Relaxed structures from a DFT study of rutile TiO2 with 2 Y for Ti and 1 O vacancy in 8 formula units; lowest arrangement found, (101) film clamped to the lattice of RuO2

They can include metastable forms, forms that only their symmetry keeps from distorting, and reference structures, such as a clean host or a free molecule. Many lattices were held, and may come from another functional. Learned potentials proposed many of the starting structures, and made any amorphous part.

A crystal, started in the rutile structure (15 O, 6 Ti and 2 Y atoms), relaxed in PBEsol while clamped as a (101) film:
23
Lattice="4.8761 4.8126 0.1076 4.3829 -4.124 0.1076 -4.952 -0.5391 -6.5226" pbc="T T T"
O 1.763 1.446 -6.345
O -1.524 -1.507 -6.08
Ti 1.653 -2.507 -4.991
O 0.963 -0.814 -4.742
O 0.818 3.34 -4.728
O -1.079 0.863 -4.555
Ti 2.474 2.435 -4.556
O 3.398 0.826 -4.417
O 0.904 -3.166 -3.422
Ti 0.101 0.126 -3.259
Ti 4.703 0.264 -3.184
O 1.348 1.4 -3.159
O 3.32 3.139 -3.063
O 3.482 -2.865 -1.848
O 0.874 -0.872 -1.752
O 3.328 0.426 -1.768
O 5.58 -0.512 -1.563
Ti 2.355 2.208 -1.632
Ti 2.515 -1.515 -1.115
O 3.505 2.757 -0.196
Y 4.811 0.814 0.039
O 1.4 1.382 0.005
Y 8.807 0.671 0.13

A crystal, started in the rutile structure (15 O, 6 Ti and 2 Y atoms), relaxed in r2SCAN+rVV10 while clamped as a (101) film:
23
Lattice="4.8696 4.8018 0.1028 4.3925 -4.1344 0.1028 -4.957 -0.5236 -6.5322" pbc="T T T"
O 1.758 1.449 -6.363
O -1.533 -1.495 -6.094
Ti 1.658 -2.51 -4.995
O 0.97 -0.816 -4.749
O 0.811 3.341 -4.732
O -1.076 0.877 -4.565
Ti 2.468 2.435 -4.568
O 3.406 0.834 -4.433
O 0.913 -3.167 -3.421
Ti 0.088 0.12 -3.266
Ti 4.698 0.255 -3.195
O 1.344 1.395 -3.167
O 3.319 3.145 -3.078
O 3.485 -2.869 -1.86
O 0.872 -0.879 -1.758
O 3.328 0.412 -1.781
O 5.59 -0.526 -1.575
Ti 2.339 2.199 -1.637
Ti 2.516 -1.517 -1.129
O 3.495 2.746 -0.204
Y 4.818 0.805 0.031
O 1.398 1.38 0.007
Y 8.806 0.646 0.12

A crystal, started in the rutile structure (15 O, 6 Ti and 2 Y atoms), relaxed in LDA while clamped as a (101) film:
23
Lattice="4.8103 4.7513 0.094 4.3567 -4.113 0.094 -4.8863 -0.5033 -6.4472" pbc="T T T"
O 1.779 1.435 -6.276
O -1.474 -1.468 -6.01
Ti 1.662 -2.482 -4.959
O 0.968 -0.801 -4.699
O 0.801 3.309 -4.695
O -1.069 0.856 -4.506
Ti 2.443 2.4 -4.533
O 3.376 0.812 -4.369
O 0.926 -3.134 -3.388
Ti 0.078 0.093 -3.227
Ti 4.675 0.233 -3.164
O 1.337 1.381 -3.13
O 3.299 3.126 -3.039
O 3.461 -2.851 -1.849
O 3.294 0.391 -1.758
O 0.864 -0.877 -1.728
O 5.539 -0.527 -1.554
Ti 2.317 2.175 -1.639
Ti 2.517 -1.489 -1.127
O 3.461 2.711 -0.191
Y 4.769 0.804 0.026
O 1.372 1.361 -0.014
Y 8.705 0.629 0.105
